Relaxed structures: amorphous Si63Mg37 oxynitride with 27% N

A learned potential made each cell by melting and quenching, and DFT then relaxed it at 0 K.

A cell of the glass, with its volume free (Mg15N16O43Si26), relaxed in r2SCAN+rVV10:
100
Lattice="10.3888 0 0 0 10.3888 0 0 0 10.3888" pbc="T T T"
Mg 0.956 9.703 0.003
O 1.359 4.289 0.123
Si 7.582 7.982 0.207
N 5.017 1.176 0.311
O 7.856 4.591 0.26
O 6.431 6.795 0.407
O 8.9 7.132 0.487
O 7.544 1.886 0.833
Mg 9.83 4.058 0.827
Mg 3.601 10.18 0.869
O 1.826 0.888 1.03
O 5.292 4.513 1.011
O 3.325 6.306 0.95
Si 6.766 5.319 1.198
Si 10.36 7.115 1.164
O 7.611 9.174 1.278
Si 6.12 1.432 1.535
O 0.375 8.578 1.725
N 2.9 3.14 1.904
O 3.131 8.774 2.048
O 10.223 5.714 2.084
Si 4.418 3.712 2.2
Si 1.802 1.888 2.341
Si 3.349 7.218 2.39
N 0.307 2.756 2.465
O 5.469 2.489 2.625
O 6.258 0.256 2.694
O 8.793 0.739 2.7
N 7.054 5.59 2.809
Si 7.757 9.862 2.763
Mg 1.509 4.652 2.903
O 2.072 6.602 3.148
O 4.834 7.169 3.094
Mg 1.613 9.148 3.34
Si 9.478 2.06 3.437
N 4.326 4.678 3.582
N 2.321 0.905 3.675
Mg 8.879 5.322 3.675
Si 5.645 5.861 3.666
O 8.51 3.302 3.908
N 7.913 8.907 4.109
Mg 4.567 1.266 4.186
N 10.147 1.264 4.838
O 1.109 4.827 4.87
O 0.331 8.714 4.864
O 2.801 8.25 4.968
Si 1.441 1.191 5.096
Mg 1.249 6.824 5.089
Si 9.138 8.356 5.127
Si 4.531 4.272 5.242
N 5.833 5.437 5.348
N 9.301 6.622 5.315
O 4.812 10.084 5.278
O 5.14 2.779 5.413
Mg 7.203 3.196 5.435
O 7.491 1.249 5.629
Mg 6.724 9.742 5.604
O 2.105 2.565 5.791
Si 4.042 8.765 5.8
Si 9.001 0.844 6.041
Si 1.722 4.111 6.151
O 5.338 7.844 6.217
O 1.804 0.302 6.384
N 3.337 4.666 6.465
N 8.725 9.552 6.599
Si 8.716 5.945 6.75
Si 5.942 6.403 6.742
O 8.145 4.405 6.83
Mg 1.345 8.942 6.84
O 7.425 6.903 7.075
O 1.271 7.025 7.212
O 9.506 1.792 7.258
O 3.393 8.883 7.314
O 0.681 3.989 7.426
Mg 2.815 1.52 7.549
O 4.712 0.544 8.133
Si 4.025 4.558 8.059
N 5.491 5.452 8.108
Si 0.061 2.673 8.198
O 9.481 6.138 8.209
Si 8.835 9.387 8.354
Si 0.337 7.172 8.539
N 3.971 2.982 8.723
Mg 7.331 4.499 8.69
N -0.001 8.856 8.687
Si 3.994 9.501 8.68
O 1.3 1.886 8.805
O 6.724 2.388 8.826
O 3.121 5.575 9.01
Si 5.137 1.824 9.147
O 7.63 8.526 9.074
O 8.577 0.413 9.204
O 9.316 2.926 9.451
O 2.701 9.966 9.497
O 4.859 8.552 9.588
Si 8.049 1.833 9.684
Mg 4.758 6.659 9.774
N 0.974 6.85 10.126
Mg 2.427 2.603 10.271
Si 2.142 5.676 10.301

A cell of the glass, with its volume free (Mg15N16O43Si26), relaxed in r2SCAN+rVV10:
100
Lattice="10.6406 0 0 0 10.6406 0 0 0 10.6406" pbc="T T T"
O 0.611 5.234 0.001
Mg 0.383 7.2 0.222
O 7.057 1.738 0.293
Si 7.375 5.205 0.319
N 7.341 6.894 0.347
N 7.019 9.373 0.293
O 8.83 4.589 0.666
O 4.776 7.476 0.69
N 3.207 0.484 0.86
Mg 2.198 4.697 0.906
O 0.596 9.631 0.895
O 2.241 7.03 1.033
Si 1.569 0.412 1.069
Si 6.258 8.059 1.07
Si 3.971 1.948 1.313
N 6.275 4.311 1.252
Si 6.668 2.617 1.618
O 10.22 7.477 1.958
O 5.376 1.812 2.191
N 3.055 2.975 2.307
Si 0.102 8.926 2.355
O 1.097 0.903 2.538
O 7.907 2.308 2.616
Mg 5.582 5.838 2.658
O 6.274 7.964 2.68
O 1.407 4.887 2.765
O 3.743 5.573 2.997
Mg 2.182 6.884 3.088
O 1.514 8.859 3.208
O 9.638 9.693 3.198
Si 2.839 4.266 3.346
Mg 8.238 8.204 3.52
Mg 2.61 1.531 3.791
Mg 10.492 4.982 3.915
O 3.733 10.486 3.882
O 10.179 2.956 3.965
Mg 10.491 0.631 4.058
Si 8.608 2.526 4.055
Mg 5.367 9.222 4.202
O 6.247 5.899 4.387
O 9.09 6.649 4.422
Si 2.474 9.582 4.374
O 7.246 9.606 4.469
O 3.291 8.111 4.565
O 7.849 3.815 4.662
O 1.291 6.284 4.859
N 8.815 1.226 5.15
N 2.813 3.865 5.097
N 1.541 0.022 5.354
Si 6.826 4.84 5.37
Si 7.904 10.509 5.62
Si 2.094 5.397 5.886
Si 9.158 6.094 5.905
O 5.68 3.802 5.959
O 10.1 4.775 5.959
Si 3.846 7.597 6.064
O 5.128 8.533 6.147
Si 4.175 4.281 6.184
N 3.773 5.928 6.157
Mg 9.899 2.803 6.394
O 8.87 9.449 6.523
O 6.73 0.322 6.633
N 7.68 5.639 6.663
O 10.06 7.151 6.959
O 2.604 8.053 7.001
Si 1.383 0.254 7.068
N 0.677 1.733 7.54
N 1.539 5.171 7.525
O 8.247 3.164 7.609
Mg 5.881 9.505 7.627
O 3.855 3.792 7.742
Si 9.712 8.728 7.689
N 0.555 9.569 7.923
Mg 7.347 1.525 7.966
Si 8.069 4.709 8.043
O 2.751 10.466 8.037
Si 0.254 6.138 8.096
Si 2.046 8.721 8.359
O 6.658 8.045 8.529
Si 2.693 4.553 8.663
N 9.52 5.34 8.762
O 1.045 7.293 8.961
O 5.775 0.363 9.099
Si 0.784 2.218 9.141
O 8.356 0.418 9.279
O 6.98 4.735 9.335
N 9.268 8.399 9.297
Mg 3.876 0.699 9.548
O 1.999 3.276 9.47
O 3.135 8.438 9.574
Si 7.671 8.121 9.739
O 10.099 2.924 9.758
N 3.472 5.496 9.864
Mg 10.053 10.243 9.855
Mg 5.106 4.195 10.015
Si 7.011 0.277 10.205
Si 9.959 4.464 10.172
O 0.876 0.983 10.253
O 4.373 2.504 10.456
Si 3.396 7.109 10.537

A cell of the glass, with its volume free (Mg16N16O44Si26), relaxed in r2SCAN+rVV10:
102
Lattice="10.5677 0 0 0 10.5677 0 0 0 10.5677" pbc="T T T"
Si 3.204 7.286 0.214
N 10.243 4.725 0.387
O 6.754 6.538 0.633
Si 1.673 1.004 0.838
Si 9.76 6.43 0.763
Mg 6.371 9.872 0.758
N 10.463 7.975 0.862
O 2.534 8.547 0.914
N 1.534 2.614 1.001
O 0.563 10.409 1.088
O 3.857 6.306 1.305
O 3.079 0.504 1.441
O 6.75 3.608 1.394
Si 0.719 3.92 1.527
Si 1.091 8.843 1.641
Mg 9.112 9.802 1.619
Si 7.343 7.132 2.075
N 7.423 8.787 2.097
O 1.845 4.937 2.172
O 5.47 0.248 2.38
N 8.836 6.173 2.386
Mg 8.268 3.989 2.514
O 7.986 1.863 2.723
Si 3.175 5.734 2.667
Si 3.945 0.723 2.795
Mg 6.082 2.418 2.807
O 10.231 3.511 2.752
O 4.169 2.287 3.095
O 6.232 6.608 3.145
N 1.177 8.945 3.264
O 4.329 4.82 3.416
O 9.58 10.54 3.505
Mg 6.442 9.631 3.661
O 2.806 6.777 3.782
O 3.221 0.01 4.029
O 6.658 4.032 3.988
Si 8.585 1.25 4.074
Si 5.772 5.408 4.081
Si 9.405 6.286 4.243
Mg 2.998 8.641 4.254
Si 10.485 9.31 4.265
Si -0.001 3.562 4.397
Mg 3.327 3.269 4.514
O 9.633 7.908 4.538
O 1.393 2.788 4.729
N 0.142 5.236 4.716
O 5.043 8.655 4.684
N 7.429 0.423 4.972
N 9.288 2.532 5.077
O 8.192 5.762 5.163
Mg 1.97 0.933 5.299
Mg 1.903 6.143 5.446
Mg 7.622 3.943 5.741
N 5.499 6.109 5.688
N 0.374 10.083 5.738
O 3.587 1.833 5.903
O 3.224 4.612 5.935
Si 5.638 7.854 5.926
O 2.144 8.049 6.004
O 6.978 8.758 6.421
Mg 9.798 1.066 6.533
Si 7.091 10.416 6.475
N 5.668 3.457 6.706
Si 4.674 4.874 6.651
Si 4.841 1.984 6.848
Si 1.079 8.932 6.804
O 5.62 0.45 6.953
Mg 1.067 3.713 7.231
O 4.748 8.178 7.342
O 0.945 1.75 7.355
O 1.4 5.787 7.388
O 8.176 0.466 7.632
O 0.032 8.177 7.778
O 2.052 9.94 7.831
Mg 10.126 6.296 7.929
O 9.885 4.322 8.093
N 4.173 5.648 8.151
Mg 4.097 9.92 8.205
O 4.213 1.665 8.384
Si 1.149 0.628 8.495
Si 2.502 5.487 8.536
Si 4.99 7.057 8.53
O 6.563 6.784 8.613
O 2.233 3.935 8.826
O 10.244 0.088 8.887
Si 8.531 0.907 9.313
Mg 9.75 8.725 9.531
Si 5.354 1.385 9.557
Si 9.35 3.953 9.583
N 7.634 4.423 9.628
N 6.988 1.744 9.655
O 9.417 2.297 9.687
N 9.021 6.749 9.743
O 2.077 0.973 9.765
Si 7.475 6.132 9.803
O 2.194 6.47 9.81
O 4.386 7.851 9.808
O 5.089 10.409 9.895
Mg 3 2.858 10.122
O 8.325 10.185 10.34
O 4.971 2.823 10.383
Si 6.661 3.269 10.426

A cell of the glass, with its volume free (Mg15N16O43Si26), relaxed in r2SCAN+rVV10:
100
Lattice="10.5838 0 0 0 10.5838 0 0 0 10.5838" pbc="T T T"
Si 5.672 7.277 0.054
O 6.011 5.732 0.474
O 5.915 1.241 0.716
Si 10.452 0.442 0.827
Mg 4.859 4.219 0.831
O 9.212 9.951 0.884
Mg 2.991 10.487 1.135
O 9.244 7.255 1.231
Si 1.52 2.765 1.282
Si 8.803 2.91 1.32
O 5.41 8.21 1.308
N 10.35 2.09 1.388
Mg 7.734 5.979 1.426
N 1.832 4.533 1.479
Mg 10.468 5.733 1.536
O 1.055 10.27 1.552
O 8.97 4.46 1.699
Si 9.058 8.686 1.924
N 2.752 1.884 1.97
Si 6.196 1.723 2.241
O 3.792 6.351 2.151
O 7.789 2.152 2.368
Si 4.391 7.922 2.541
N 5.252 3.132 2.586
N 3.364 9.206 2.717
Si 2.613 5.495 2.912
O 1.154 6.452 2.928
O 7.795 8.892 2.893
Si 3.675 2.593 3.194
Mg 1.447 9.382 3.225
O 5.889 0.583 3.307
O 7.258 5.94 3.258
O 10.104 8.746 3.279
O 3.105 4.085 3.725
O 5.419 7.716 3.789
Mg 6.558 4.246 3.874
Mg 4.331 10.315 4.15
Si 8.767 9.125 4.329
O 8.745 0.161 4.396
Si 6.648 6.894 4.42
O 3.651 1.658 4.53
Si 1.134 6.736 4.576
N 2.826 6.266 4.715
Mg 7.075 0.999 4.774
O 7.357 2.933 4.965
O 7.845 7.885 5.109
N 1.545 8.322 5.128
Mg 10.025 1.473 5.168
O 1.068 0.381 5.284
N 10.425 5.978 5.255
O 0.628 3.109 5.422
N 6.039 5.719 5.533
Mg 4.011 4.911 5.684
Si 3.094 7.72 5.717
N 4.18 8.947 5.722
O 9.797 9.077 5.888
Mg 2.408 2.072 6.034
Si 0.029 4.495 6.013
Si 0.781 9.546 5.993
O 6.247 0.048 6.203
Si 7.921 3.052 6.481
Mg 9.29 7.209 6.544
O 8.63 1.603 6.615
O 9.079 4.23 6.584
Si 5.122 9.678 6.866
O 3.964 3.26 6.956
Si 6.532 5.519 7.166
N 2.839 7.006 7.294
O 0.879 4.861 7.392
Mg 7.761 0.137 7.536
N 6.767 3.766 7.497
O 1.338 9.627 7.563
O 4.015 0.05 7.666
N 7.788 6.474 7.802
O 6.029 8.675 7.808
O 1.814 1.443 7.956
Si 5.12 3.66 8.039
Si 1.42 6.293 8.014
N 5.029 5.39 8.092
O 0.148 7.274 8.142
O 8.585 9.08 8.29
Si 2.56 10.56 8.347
Si 7.376 7.998 8.463
O 10.027 2.818 8.558
Si 3.793 6.416 8.602
Mg 9.358 4.62 8.688
O 6.776 1.052 8.803
Mg 10.446 9.105 8.909
Si 0.683 2.026 9.064
N 2.409 5.719 9.351
O 5.237 3.089 9.628
O 4.423 7.474 9.639
O 0.102 0.555 9.75
O 2.619 10.148 9.851
Si 6.529 1.997 9.992
O 7.07 7.84 10.047
N 1.642 2.944 10.14
O 10.566 5.206 10.164
Si 1.514 4.66 10.31
O 7.847 2.881 10.518

A cell of the glass, with its volume free (Mg15N16O43Si26), relaxed in r2SCAN+rVV10:
100
Lattice="10.6019 0 0 0 10.6019 0 0 0 10.6019" pbc="T T T"
N 8.523 7.897 0.131
N 4.951 5.821 0.215
Si 9.841 6.769 0.16
Mg 5.608 3.879 0.285
O 0.661 7.719 0.268
O 6.299 1.966 0.415
Si 9.195 0.822 0.553
Mg 8.529 4.097 0.592
O 2.729 10.345 0.594
N 3.503 2.426 0.667
Si 4.093 9.294 0.673
Mg 1.908 3.745 0.759
N 3.197 7.878 1.125
Mg 1.064 9.474 1.052
O 7.845 10.6 1.087
N 9.735 5.59 1.32
Si 6.388 0.822 1.523
Si 3.498 0.987 1.472
Si 4.322 6.59 1.548
N 4.918 10.545 1.557
O 9.977 1.525 1.786
Mg 7.943 8.635 1.854
O 7.396 3.953 2.13
O 5.562 7.541 2.215
O 3.521 5.784 2.72
N 1.591 3.848 2.754
O 0.738 9.635 2.843
O 2.764 1.195 2.88
Si 9.887 6.244 2.859
O 6.721 1.126 3.108
O 9.373 7.864 3.09
O 0.872 6.471 3.176
Si 9.836 1.447 3.442
Si 2.09 5.341 3.387
O 6.932 9.127 3.533
Si 1.977 2.447 3.554
Si 7.981 4.002 3.617
Si 5.722 7.988 3.795
Si 10.201 9.201 3.837
N 9.084 10.554 3.812
O 8.927 2.679 3.92
O 8.959 5.368 3.903
Si 7.407 0.002 4.119
O 0.668 1.642 4.17
O 4.483 8.901 4.299
O 6.027 6.801 4.734
O 2.965 2.889 4.791
O 7.012 4.033 4.894
O 2.192 5.566 4.987
N 0.169 8.937 5.414
O 3.611 0.381 5.519
O 7.003 0.363 5.62
Mg 1.615 7.331 5.573
Mg 7.403 5.978 5.687
Si 4.113 9.425 5.777
Mg 6.787 2.347 5.855
Si 3.355 1.882 6.028
O 8.234 7.91 6.014
Mg 1.923 4.212 6.283
O 2.749 8.742 6.306
Mg 1.488 10.383 6.334
O 4.799 2.592 6.48
Si 9.734 8.167 6.503
O 10.563 6.664 6.67
N 1.972 1.923 6.914
O 5.109 9.351 7.02
O 8.49 5.155 7.22
Mg 7.062 9.354 7.183
O 3.427 4.876 7.311
O 6.042 4.839 7.379
Si 4.692 3.922 7.513
N 0.356 4.057 7.647
Si 10.059 5.451 7.739
N 7.51 2.657 7.767
Si 0.825 2.465 8.019
N 10.146 1.204 8.064
Si 7.409 4.291 8.142
N 9.569 8.944 8.075
O 7.151 7.713 8.422
O 1.487 9.97 8.357
Si 8.504 1.547 8.505
Mg 3.504 9.261 8.457
O 7.535 0.239 8.631
Si 10.559 10.219 8.699
O 3.97 0.776 8.953
Si 8.631 7.811 9.038
Mg 5.884 1.365 9.069
N 4.557 3.337 9.071
N 9.694 6.359 9.122
O 2.769 7.423 9.059
Mg 3.577 5.492 9.233
O 1.72 2.533 9.463
Si 3.398 2.171 9.584
O 7.366 4.557 9.724
Mg 6.108 7.281 9.991
O 4.959 8.937 9.973
O 8.841 2.057 10.149
O 10.252 10.393 10.398
Si 2.17 7.119 10.522
O 2.072 5.501 10.592

A cell of the glass, with its volume free (Mg15N16O43Si26), relaxed in r2SCAN+rVV10:
100
Lattice="10.5804 0 0 0 10.5804 0 0 0 10.5804" pbc="T T T"
Mg 7.136 0.998 0.007
Si 5.875 6.356 0.143
O 8.77 2.549 0.162
N 0.787 9.11 0.347
O 7.03 5.259 0.362
O 9.991 5.604 0.37
Mg 2.906 6.983 0.445
O 6.451 7.864 0.432
O 0.395 1.033 0.469
Si 3.815 10.111 0.636
Si 7.925 8.493 0.733
O 8.136 10.076 0.85
Si 0.862 5.075 0.866
O 5.314 0.218 1.016
Si 10.136 2.381 0.983
Mg 10.512 7.495 1.027
O 4.586 6.064 1.204
O 3.839 8.603 1.23
O 0.599 3.568 1.378
Si 1.144 10.353 1.379
O 2.672 0.345 1.488
Mg 8.48 5.564 1.602
O 1.434 6.356 1.675
N 8.665 7.598 1.959
O 9.75 1.894 2.464
Si 5.747 0.724 2.569
N 6.999 1.964 2.795
O 4.581 1.853 2.899
O 5.462 4.376 2.899
Si 4.692 5.787 2.891
O 0.669 10.358 2.94
Mg 4.74 8.6 3.002
O 5.684 6.928 3.441
Si 8.55 1.789 3.504
Si 5.685 2.902 3.495
N 6.035 10.012 3.543
Si 8.788 7.488 3.633
O 9.071 5.768 3.688
N 3.341 6.001 3.926
N 8.756 0.174 4.141
O 10.25 8.268 4.081
Si 10.252 9.96 4.118
O 8.831 3.16 4.423
N 0.836 4.247 4.352
Si 9.791 4.495 4.587
N 3.419 8.707 4.6
Si 7.284 9.825 4.694
N 7.796 8.177 4.772
O 2.975 0.941 4.859
Si 2.157 5.123 4.884
Mg 2 2.548 5.108
O 5.723 2.949 5.076
Si 3.421 7.167 5.285
Mg 6.363 6.955 5.357
Si 3.235 10.106 5.395
O 0.457 10.056 5.645
O 3.117 4.047 5.654
N 1.871 6.599 5.938
Mg 0.235 7.98 5.989
O 6.929 5.243 6.067
Mg 5.01 4.47 6.217
O 9.585 4.996 6.167
N 6.847 10.463 6.228
Mg 6.03 1.734 6.506
N 4.618 6.751 6.463
O 0.816 2.044 6.554
Si 0.183 0.615 6.893
O 9.189 0.915 6.929
O 3.238 9.998 7.006
Si 8.161 5.111 7.057
O 8.877 8.946 7.417
Si 8.04 10.39 7.407
Mg 10.34 3.447 7.595
O 5.553 3.339 7.673
Si 1.655 6.47 7.707
O 1.498 4.83 7.893
O 8.418 3.864 8.048
O 8.233 6.46 7.985
N 0.271 7.43 8.003
O 5.083 0.95 8.14
Si 4.476 7.246 8.105
O 5.154 8.756 8.294
Si 4.275 10.123 8.294
O 0.641 10.574 8.332
Si 9.227 7.663 8.382
N 2.853 7.233 8.67
Si 4.892 2.507 8.884
O 7.881 0.194 8.96
N 3.275 2.777 9.143
Si 2.029 3.852 9.147
Mg 1.637 8.936 9.061
O 5.297 6.303 9.208
O 0.686 2.925 9.262
Mg 1.865 1.265 9.455
N 3.281 10.246 9.624
Mg 7.522 3.72 9.772
O 8.901 8.141 9.934
Mg 9.668 10.238 9.987
O 6 2.506 10.067
O 2.092 4.97 10.356
